Relaxed point defects in InBO3 (R-3c)

Each is one defect in a periodic cell, named by the atoms that it adds and removes. Nearby atoms may have rearranged, and its site needn't be the most stable one. Unless it was free, the lattice is the bulk crystal's, which may come from another functional.

B in place of one O atom (B17In16O47, charge +2, atomic moments summing to 0.8 μB), loosely relaxed in r2SCAN:
80
Lattice="-4.8408 -8.3846 0 -9.6816 0 0 -4.8408 -2.7949 -10.3415" pbc="T T T"
In -12.106 -6.981 -10.338
O -13.457 -9.744 -9.051
B -9.644 -5.657 -9.065
O -8.985 -4.452 -9.075
O -6.565 -2.594 -9.076
B -16.82 -9.919 -8.986
B -12.079 -9.769 -9.042
O -16.329 -8.658 -9.026
O -11.364 -8.588 -9.03
O -8.953 -6.849 -9.035
O -13.796 -6.616 -8.966
O -11.022 -5.666 -9.02
B -14.568 -5.502 -8.977
O -6.236 -5.537 -9.026
O -13.944 -4.171 -9.002
O -11.237 -2.661 -9.029
O -18.243 -10.166 -8.785
B -13.725 -3.04 -8.067
In -14.509 -8.373 -7.761
In -9.71 -8.349 -7.683
In -7.37 -4.213 -7.725
In -11.815 -4.32 -7.637
B -5.082 -2.871 -6.757
O -15.574 -7.017 -6.464
B -7.268 -7.028 -6.463
O -7.99 -5.861 -6.467
O -8.282 -2.697 -6.479
O -15.265 -9.993 -6.449
O -10.314 -9.997 -6.405
O -12.793 -8.18 -6.446
O -7.948 -8.245 -6.444
B -12.12 -6.987 -6.411
O -10.74 -6.958 -6.419
O -12.801 -5.785 -6.403
O -10.245 -3.988 -6.353
B -9.646 -2.746 -6.405
O -5.709 -4.011 -6.348
In -12.072 -9.765 -5.121
In -9.655 -5.622 -5.089
In -4.864 -5.6 -5.139
In -7.175 -9.665 -5.032
O -3.788 -4.134 -3.96
O -11.032 -8.37 -3.852
B -9.663 -8.392 -3.864
O -13.771 -7.164 -3.855
O -8.96 -7.209 -3.865
O -6.559 -5.362 -3.859
B -12.097 -4.162 -3.896
O -8.624 -4.197 -3.861
B -7.247 -4.172 -3.856
O -11.394 -2.972 -3.911
O -8.983 -1.174 -3.859
O -4.131 -1.201 -3.889
B -14.468 -8.344 -3.836
O -6.165 -8.301 -3.806
O -11.397 -5.346 -3.83
O -6.599 -2.966 -3.817
In -12.059 -6.957 -2.552
In -7.289 -6.923 -2.575
In -9.637 -2.829 -2.592
In -4.859 -2.787 -2.602
O -10.744 -1.471 -1.362
O -7.91 -8.599 -1.318
O -10.344 -6.774 -1.274
O -5.57 -6.704 -1.311
B -9.673 -5.578 -1.254
O -8.295 -5.568 -1.255
B -4.839 -5.532 -1.276
O -5.516 -4.343 -1.268
O -3.139 -2.613 -1.301
O -5.89 -1.38 -1.286
B -2.439 -1.44 -1.338
O -12.786 -8.543 -1.248
O -13.152 -5.607 -1.225
O -10.355 -4.382 -1.237
O -7.986 -2.539 -1.196
B -7.262 -1.367 -1.248
In -4.983 -8.368 -0.261
In -9.607 -8.394 -0.039
In -12.081 -4.193 0

B in place of one O atom (B17In16O47, charge +4, atomic moments summing to 0.7 μB), loosely relaxed in r2SCAN:
80
Lattice="-4.8408 -8.3846 0 -9.6816 0 0 -4.8408 -2.7949 -10.3415" pbc="T T T"
O -13.766 -4.507 -9.278
B -9.655 -5.626 -9.155
O -11.022 -5.73 -9.138
B -14.529 -5.642 -9.11
O -9.06 -4.393 -9.124
O -11.373 -8.598 -8.997
O -13.857 -6.852 -9.047
O -8.911 -6.769 -9.048
O -6.227 -5.576 -9.031
O -11.47 -2.577 -9.037
O -13.311 -9.972 -8.928
O -16.445 -8.621 -8.925
B -17.042 -9.83 -8.804
B -11.954 -9.81 -8.849
O -6.221 -2.588 -8.588
O -8.771 -9.989 -8.482
In -11.979 -4.289 -8.032
In -14.511 -8.467 -7.812
In -7.433 -4.25 -7.828
In -9.807 -8.064 -7.662
B -4.859 -2.296 -7.429
O -4.173 -3.445 -6.906
O -15.652 -7.111 -6.583
O -15.274 -9.998 -6.463
O -10.321 -9.831 -6.546
B -7.336 -7.038 -6.518
O -10.424 -3.999 -6.491
O -8.082 -8.172 -6.38
O -12.91 -7.994 -6.362
O -10.861 -6.77 -6.381
O -7.938 -5.789 -6.44
O -12.875 -5.528 -6.445
B -9.727 -2.81 -6.45
O -8.332 -2.811 -6.448
B -12.221 -6.829 -6.346
B -13.643 -4.391 -5.881
In -12.072 -9.768 -5.192
In -9.647 -5.551 -5.081
In -7.193 -9.63 -5.048
In -5.303 -6.045 -4.94
O -13.306 -3.965 -4.574
B -11.975 -4.107 -4.07
O -6.491 -3.056 -3.993
O -11.038 -8.39 -3.893
B -9.665 -8.387 -3.87
O -6.135 -8.226 -3.867
O -11.424 -5.321 -3.854
O -8.653 -4.116 -3.886
O -11.348 -2.917 -3.901
O -8.968 -1.203 -3.871
O -4.111 -1.195 -3.854
B -14.427 -8.39 -3.786
O -13.737 -7.195 -3.754
O -8.982 -7.191 -3.825
B -7.29 -4.162 -3.819
O -6.696 -5.395 -3.623
In -9.659 -2.794 -2.555
In -4.905 -2.756 -2.572
In -12.026 -6.985 -2.538
In -7.327 -7.05 -2.418
O -3.13 -2.663 -1.363
O -7.88 -2.633 -1.381
O -12.786 -8.609 -1.298
O -10.358 -4.378 -1.26
O -5.501 -4.42 -1.319
B -2.453 -1.47 -1.297
O -10.76 -1.44 -1.327
B -7.248 -1.414 -1.315
O -5.873 -1.373 -1.278
O -7.945 -8.644 -1.177
O -10.395 -6.757 -1.212
O -13.14 -5.657 -1.239
B -9.695 -5.574 -1.236
O -8.33 -5.631 -1.212
B -4.831 -5.621 -1.241
O -5.559 -6.801 -1.148
In -7.28 -4.245 -0.056
In -9.674 -0.1 -0.098
In -9.708 -8.343 -0.009
In -12.079 -4.235 -0.025

B in place of one O atom (B17In16O47, charge -2, atomic moments summing to 0.7 μB), loosely relaxed in r2SCAN:
80
Lattice="-4.8408 -8.3846 0 -9.6816 0 0 -4.8408 -2.7949 -10.3415" pbc="T T T"
In -7.279 -6.973 -10.304
In -12.108 -6.947 -10.323
O -13.835 -4.456 -9.175
O -11.398 -2.584 -9.169
B -16.919 -9.789 -9.073
O -13.469 -9.788 -9.076
B -12.092 -9.788 -9.068
O -11.4 -8.595 -9.062
O -13.868 -6.83 -9.095
B -14.536 -5.617 -9.089
O -8.975 -4.405 -9.078
O -6.559 -2.594 -9.07
O -8.618 -9.814 -9.011
O -16.253 -8.584 -9.031
O -9.019 -6.786 -9.005
O -11.069 -5.555 -9.028
B -9.693 -5.581 -9.026
O -6.232 -5.615 -9.01
In -7.278 -4.193 -7.755
In -14.505 -8.399 -7.738
In -9.673 -8.443 -7.726
In -12.124 -4.149 -7.695
O -12.901 -6.015 -6.582
O -10.137 -4.036 -6.58
O -15.152 -10.015 -6.492
O -12.733 -8.338 -6.498
B -12.113 -7.106 -6.504
O -10.732 -7.042 -6.488
O -7.938 -5.828 -6.46
B -9.581 -2.8 -6.498
O -8.202 -2.746 -6.468
O -10.314 -10.053 -6.443
O -7.949 -8.202 -6.44
O -15.559 -7.03 -6.43
B -7.25 -7.017 -6.447
O -5.646 -4.038 -6.417
B -4.839 -2.898 -6.267
B -12.96 -3.283 -5.88
In -14.481 -5.571 -5.17
In -9.699 -5.58 -5.214
In -7.207 -1.421 -5.126
In -2.391 -1.396 -5.08
B -12.241 -4.017 -4.275
O -11.485 -5.305 -4.149
B -14.503 -8.392 -3.873
O -6.201 -8.366 -3.854
O -11.079 -8.322 -3.877
O -13.823 -7.201 -3.901
O -9.007 -7.136 -3.865
O -6.573 -5.392 -3.863
O -8.632 -4.195 -3.876
B -7.259 -4.199 -3.861
O -8.992 -1.204 -3.883
B -9.703 -8.328 -3.815
O -6.566 -3.007 -3.836
O -11.462 -2.931 -3.665
O -4.17 -1.11 -3.722
O -3.862 -4.335 -3.633
In -12.098 -6.803 -2.676
In -7.267 -6.967 -2.582
In -9.713 -2.821 -2.583
In -4.8 -2.801 -2.558
O -12.783 -8.551 -1.368
O -7.926 -8.557 -1.277
O -10.36 -6.775 -1.348
O -5.531 -6.776 -1.292
B -9.673 -5.585 -1.283
O -8.296 -5.571 -1.28
O -7.959 -2.567 -1.324
O -10.723 -1.39 -1.262
B -7.269 -1.366 -1.341
O -5.891 -1.4 -1.309
O -13.15 -5.615 -1.184
B -4.846 -5.583 -1.244
O -10.378 -4.409 -1.249
O -5.527 -4.389 -1.227
O -3.13 -2.548 -1.181
B -2.412 -1.38 -1.249
In -9.676 -8.391 -0.033
In -9.644 -0.003 -0.013

In in place of one O atom (B16In17O47, charge +1), loosely relaxed in r2SCAN:
80
Lattice="-4.8408 -8.3846 0 -9.6816 0 0 -4.8408 -2.7949 -10.3415" pbc="T T T"
O -16.251 -10.833 -9.476
O -10.914 -5.731 -9.476
O -13.969 -4.475 -9.479
B -9.591 -5.629 -9.157
B -16.954 -9.712 -9.143
B -14.585 -5.64 -9.146
O -13.475 -9.765 -9.049
B -12.101 -9.791 -9.006
O -8.64 -9.827 -8.975
O -11.392 -8.609 -9.036
O -16.282 -8.53 -8.989
O -13.787 -6.76 -8.993
O -8.881 -6.779 -8.985
O -6.26 -5.651 -8.969
O -9.061 -4.369 -8.994
O -6.579 -2.605 -8.999
In -12.058 -4.266 -8.665
In -9.686 -8.343 -7.762
In -14.518 -8.373 -7.741
In -7.299 -4.201 -7.748
O -15.243 -9.971 -6.466
O -12.776 -8.164 -6.454
O -10.736 -6.9 -6.502
O -8.276 -2.735 -6.473
O -10.324 -9.95 -6.386
O -8.005 -8.146 -6.413
O -15.588 -7.011 -6.422
B -7.281 -6.972 -6.44
O -7.941 -5.763 -6.41
O -5.474 -3.994 -6.428
B -12.104 -6.961 -6.338
In -12.437 -3.682 -6.281
B -4.958 -2.772 -6.281
B -9.649 -2.735 -6.325
O -12.803 -5.825 -6.027
O -10.313 -3.891 -6.041
In -12.148 -9.749 -5.136
In -9.664 -5.624 -5.072
In -7.318 -9.662 -5.035
In -4.94 -5.71 -5.018
O -11.088 -8.332 -3.929
O -8.987 -7.208 -3.854
B -7.27 -4.166 -3.853
O -6.543 -3.001 -3.941
O -9.054 -1.242 -3.91
B -14.532 -8.42 -3.819
B -9.721 -8.372 -3.839
O -6.228 -8.351 -3.83
O -13.844 -7.245 -3.76
O -6.61 -5.381 -3.822
O -3.8 -4.252 -3.762
O -8.63 -4.183 -3.807
O -4.199 -1.172 -3.771
O -11.354 -5.355 -3.676
B -12.1 -4.206 -3.641
O -11.492 -2.972 -3.645
In -7.277 -6.987 -2.569
In -12.108 -7.011 -2.538
In -9.67 -2.8 -2.538
In -4.87 -2.801 -2.549
O -12.879 -8.65 -1.398
O -7.866 -2.647 -1.396
B -7.268 -1.407 -1.4
O -5.894 -1.313 -1.392
O -7.921 -8.587 -1.303
O -10.369 -6.765 -1.341
O -5.562 -6.764 -1.294
B -9.702 -5.584 -1.298
O -8.325 -5.634 -1.317
B -4.828 -5.596 -1.296
O -5.519 -4.425 -1.347
O -10.756 -1.411 -1.326
B -2.433 -1.424 -1.288
O -13.14 -5.64 -1.217
O -10.326 -4.368 -1.192
O -3.175 -2.578 -1.194
In -9.589 -8.341 -0.08
In -4.922 -8.32 -0.065
In -7.296 -4.323 -0.086
In -12.086 -4.199 -0.005

In in place of one O atom (B16In17O47, charge +3), loosely relaxed in r2SCAN:
80
Lattice="-4.8408 -8.3846 0 -9.6816 0 0 -4.8408 -2.7949 -10.3415" pbc="T T T"
B -16.876 -9.724 -9.255
O -16.175 -8.569 -9.186
O -10.974 -5.73 -9.192
B -9.603 -5.63 -9.157
O -11.453 -8.609 -9.051
O -8.887 -6.79 -9.082
O -9.007 -4.408 -9.101
O -11.425 -2.577 -9.091
O -13.488 -9.835 -9.012
B -12.112 -9.824 -9.008
O -8.593 -9.73 -9.018
O -13.781 -6.752 -9.007
B -14.519 -5.584 -9.027
O -6.205 -5.595 -9.024
O -13.82 -4.385 -9.024
O -6.549 -2.615 -8.964
In -12.033 -4.605 -7.889
In -14.498 -8.38 -7.788
In -9.798 -8.223 -7.831
In -7.362 -4.256 -7.782
In -12.639 -2.112 -7.059
O -15.353 -10.03 -6.468
O -7.981 -8.313 -6.493
B -7.277 -7.076 -6.476
O -10.79 -6.953 -6.474
O -7.999 -5.905 -6.49
O -10.429 -4.049 -6.53
O -5.578 -4.032 -6.466
B -9.757 -2.844 -6.477
B -5.199 -2.794 -6.473
O -10.447 -9.941 -6.45
O -12.829 -8.23 -6.426
O -15.593 -7.074 -6.427
B -12.166 -7.034 -6.402
O -12.879 -5.849 -6.422
O -8.389 -2.812 -6.44
In -9.685 -5.61 -5.129
In -4.872 -5.64 -5.102
In -7.372 -1.382 -5.082
In -2.299 -1.248 -4.613
O -3.793 -4.131 -3.972
O -11.076 -8.361 -3.888
B -9.71 -8.372 -3.863
O -13.719 -7.166 -3.856
O -8.957 -7.221 -3.889
O -11.426 -5.4 -3.89
O -6.589 -5.375 -3.878
B -12.105 -4.211 -3.891
O -8.646 -4.184 -3.884
B -7.272 -4.181 -3.901
O -6.576 -2.993 -3.923
B -14.446 -8.306 -3.765
O -11.354 -3.042 -3.829
O -9.071 -1.179 -3.833
O -4.212 -1.209 -3.837
O -6.134 -8.175 -3.704
In -4.881 -2.827 -2.564
In -12.061 -6.976 -2.539
In -7.281 -6.897 -2.49
In -9.634 -2.822 -2.518
O -12.799 -8.58 -1.26
O -7.917 -8.568 -1.281
O -10.359 -6.801 -1.293
O -13.122 -5.587 -1.277
B -9.706 -5.601 -1.281
O -8.333 -5.588 -1.266
B -4.813 -5.6 -1.272
O -10.37 -4.407 -1.304
O -5.527 -4.42 -1.312
O -7.931 -2.587 -1.275
O -3.134 -2.569 -1.312
O -10.726 -1.431 -1.277
B -7.257 -1.383 -1.275
O -5.883 -1.381 -1.302
B -2.42 -1.393 -1.282
O -5.514 -6.782 -1.235
In -7.278 -4.242 -0.062
In -12.06 -4.135 -0.069
In -9.649 -8.392 -0.041
In -0.034 -0.028 -0.009

In in place of one O atom (B16In17O47, charge -1), loosely relaxed in r2SCAN:
80
Lattice="-4.8408 -8.3846 0 -9.6816 0 0 -4.8408 -2.7949 -10.3415" pbc="T T T"
O -16.377 -10.9 -9.616
B -16.94 -9.713 -9.342
O -10.991 -5.705 -9.265
O -13.867 -4.466 -9.257
O -13.454 -9.772 -9.152
O -16.208 -8.56 -9.193
B -12.095 -9.821 -9.086
O -8.642 -9.694 -9.145
O -11.408 -8.621 -9.097
O -8.928 -6.773 -9.076
B -14.551 -5.62 -9.092
B -9.631 -5.614 -9.123
O -6.565 -2.627 -9.054
O -13.816 -6.794 -9.039
O -6.236 -5.645 -8.957
O -9.067 -4.372 -8.961
In -12.009 -4.422 -7.998
In -14.526 -8.381 -7.806
In -9.764 -8.319 -7.796
In -7.294 -4.213 -7.732
O -15.182 -10.149 -6.978
O -7.989 -8.199 -6.734
In -12.596 -2.307 -6.712
O -10.633 -9.897 -6.546
O -12.837 -8.204 -6.465
B -7.298 -7.048 -6.535
O -10.794 -6.927 -6.513
B -9.649 -2.837 -6.485
O -8.264 -2.809 -6.461
B -5.07 -2.667 -6.543
O -15.601 -7.077 -6.402
B -12.176 -6.999 -6.44
O -12.894 -5.843 -6.439
O -7.951 -5.828 -6.44
O -5.621 -3.913 -6.415
O -10.33 -3.911 -6.031
In -4.878 -5.584 -5.199
In -12.187 -9.773 -5.144
In -9.672 -5.626 -5.129
In -2.273 -1.395 -4.467
O -11.072 -8.346 -3.933
O -13.754 -7.184 -3.903
O -8.943 -7.226 -3.918
O -11.434 -5.449 -3.851
O -6.54 -5.361 -3.859
O -3.806 -4.188 -3.902
O -6.591 -2.973 -3.854
O -9.101 -1.218 -3.931
B -9.708 -8.373 -3.799
B -14.462 -8.331 -3.767
O -8.614 -4.236 -3.758
B -7.253 -4.177 -3.844
B -12.121 -4.274 -3.705
O -4.209 -1.148 -3.552
O -6.118 -8.261 -3.51
O -11.488 -3.14 -3.296
In -12.085 -7.019 -2.568
In -7.285 -6.888 -2.518
In -9.607 -2.821 -2.482
In -4.874 -2.844 -2.538
O -12.902 -8.674 -1.49
O -10.304 -6.8 -1.43
O -5.498 -6.776 -1.254
O -13.113 -5.567 -1.331
B -9.684 -5.6 -1.29
O -8.304 -5.58 -1.281
B -4.805 -5.601 -1.289
O -5.524 -4.429 -1.303
O -7.893 -2.636 -1.296
B -7.266 -1.407 -1.345
O -5.905 -1.369 -1.337
O -7.895 -8.538 -1.23
O -10.325 -4.407 -1.182
O -10.749 -1.46 -1.201
B -2.434 -1.383 -1.185
O -3.223 -2.51 -1.101
In -14.508 -8.384 -0.006
In -9.651 -8.387 -0.043
In -7.283 -4.258 -0.024
In -12.082 -4.156 -0.019

In in place of one O atom (B16In17O47, charge -3), loosely relaxed in r2SCAN:
80
Lattice="-4.8408 -8.3846 0 -9.6816 0 0 -4.8408 -2.7949 -10.3415" pbc="T T T"
In -9.66 -11.147 -10.321
In -7.28 -7.007 -10.337
O -14.004 -6.891 -9.321
O -13.873 -4.522 -9.347
O -11.416 -2.552 -9.295
B -14.613 -5.651 -9.223
O -11.084 -5.616 -9.201
O -6.629 -2.593 -9.177
B -16.93 -9.774 -9.063
B -12.099 -9.775 -9.076
O -13.475 -9.748 -9.056
O -11.404 -8.581 -9.058
B -9.732 -5.606 -9.128
O -6.297 -5.629 -9.07
O -9.107 -4.38 -9.131
O -16.276 -8.569 -8.998
O -9.005 -6.758 -9.018
O -8.629 -9.837 -8.927
In -12.127 -4.235 -7.937
In -7.497 -4.207 -7.869
In -9.668 -8.382 -7.722
In -14.477 -8.297 -7.738
O -12.913 -6.193 -7.148
O -5.867 -3.965 -6.802
O -10.682 -9.928 -6.701
O -15.127 -9.981 -6.625
B -12.124 -7.135 -6.638
O -7.982 -8.143 -6.485
O -10.752 -7.013 -6.461
B -7.288 -6.968 -6.464
O -7.975 -5.788 -6.455
O -10.172 -4.017 -6.54
B -9.601 -2.775 -6.5
B -5.286 -2.786 -6.541
O -12.804 -8.305 -6.351
O -15.597 -7.018 -6.406
O -8.237 -2.762 -6.397
In -13.109 -3.355 -5.737
In -14.424 -5.578 -5.249
In -9.691 -5.548 -5.188
In -16.764 -9.645 -5.069
In -7.244 -1.405 -5.079
O -8.986 -7.138 -3.897
O -6.522 -5.384 -3.852
O -8.571 -4.175 -3.856
B -7.203 -4.197 -3.86
B -14.458 -8.347 -3.802
O -11.065 -8.34 -3.842
B -9.689 -8.327 -3.771
O -6.149 -8.297 -3.801
O -13.778 -7.174 -3.806
O -11.29 -5.438 -3.796
O -6.507 -3.002 -3.829
O -8.989 -1.179 -3.841
O -11.224 -3.057 -3.558
O -4.138 -1.071 -3.583
B -11.905 -4.229 -3.464
O -3.499 -4.326 -3.039
In -7.272 -6.937 -2.605
In -12.124 -6.943 -2.541
In -9.551 -2.773 -2.488
In -4.767 -2.785 -2.533
O -12.799 -8.626 -1.339
O -7.898 -8.511 -1.267
O -10.359 -6.774 -1.332
O -5.567 -6.788 -1.277
B -9.697 -5.577 -1.31
O -8.322 -5.569 -1.324
O -10.402 -4.412 -1.292
O -7.834 -2.621 -1.334
O -10.696 -1.35 -1.286
B -7.212 -1.391 -1.304
O -5.85 -1.367 -1.293
B -4.844 -5.625 -1.181
O -5.488 -4.413 -1.2
B -2.382 -1.336 -1.224
O -3.112 -2.48 -1.085
O -13.171 -5.778 -0.972
In -9.643 -8.317 -0.06
In -7.297 -4.238 -0.008

In in place of one O atom (B16In17O47, charge +2, atomic moments summing to 0.8 μB), loosely relaxed in r2SCAN:
80
Lattice="-4.8408 -8.3846 0 -9.6816 0 0 -4.8408 -2.7949 -10.3415" pbc="T T T"
B -16.917 -9.769 -9.25
O -16.197 -8.611 -9.208
O -11.452 -2.614 -9.187
O -13.474 -9.813 -9.063
O -11.444 -8.609 -9.071
O -8.952 -6.755 -9.133
O -11.028 -5.669 -9.12
B -14.542 -5.596 -9.059
B -9.653 -5.584 -9.126
O -13.85 -4.41 -9.095
O -9.029 -4.373 -9.058
B -12.109 -9.821 -9.036
O -8.618 -9.757 -9.046
O -13.819 -6.77 -9.046
O -6.229 -5.622 -9.018
O -6.544 -2.607 -8.97
In -9.78 -8.233 -7.871
In -12.083 -4.42 -7.886
In -14.497 -8.362 -7.809
In -7.321 -4.251 -7.784
In -12.487 -1.95 -6.8
O -15.194 -10.042 -6.703
O -7.986 -8.189 -6.736
B -9.666 -2.845 -6.553
O -12.799 -8.207 -6.466
O -10.762 -6.958 -6.487
B -7.267 -7.022 -6.543
O -12.852 -5.822 -6.468
O -7.95 -5.827 -6.46
O -10.391 -4.016 -6.491
O -5.489 -4.016 -6.505
B -5.082 -2.783 -6.533
O -10.364 -9.939 -6.446
O -15.579 -7.061 -6.44
B -12.137 -7.004 -6.444
O -8.292 -2.841 -6.449
In -9.686 -5.604 -5.163
In -12.189 -9.763 -5.127
In -14.535 -5.648 -5.142
In -2.412 -1.367 -4.316
O -11.124 -8.33 -3.918
O -13.757 -7.198 -3.888
O -8.972 -7.234 -3.91
O -11.451 -5.466 -3.916
O -6.563 -5.375 -3.881
O -8.642 -4.215 -3.875
B -7.27 -4.193 -3.915
O -3.792 -4.15 -3.941
O -6.588 -2.996 -3.93
O -9.089 -1.216 -3.884
B -9.765 -8.354 -3.804
B -14.477 -8.345 -3.787
B -12.106 -4.274 -3.818
O -6.155 -8.225 -3.636
O -11.348 -3.143 -3.617
O -4.311 -1.181 -3.599
In -12.108 -6.997 -2.551
In -7.293 -6.877 -2.504
In -4.934 -2.874 -2.52
In -9.588 -2.841 -2.499
O -10.348 -6.813 -1.35
O -12.83 -8.606 -1.312
O -13.148 -5.58 -1.309
B -9.71 -5.605 -1.286
O -8.334 -5.574 -1.263
B -4.836 -5.616 -1.271
O -10.381 -4.419 -1.271
O -5.561 -4.443 -1.281
O -7.91 -2.605 -1.269
O -3.163 -2.559 -1.261
B -7.26 -1.387 -1.27
O -5.896 -1.388 -1.268
O -7.892 -8.558 -1.245
O -5.524 -6.797 -1.24
O -10.729 -1.458 -1.248
B -2.423 -1.399 -1.233
In -9.659 -8.384 -0.038
In -12.091 -4.163 -0.047
In -7.286 -4.225 -0.02
In -0.025 -0.019 -0.005
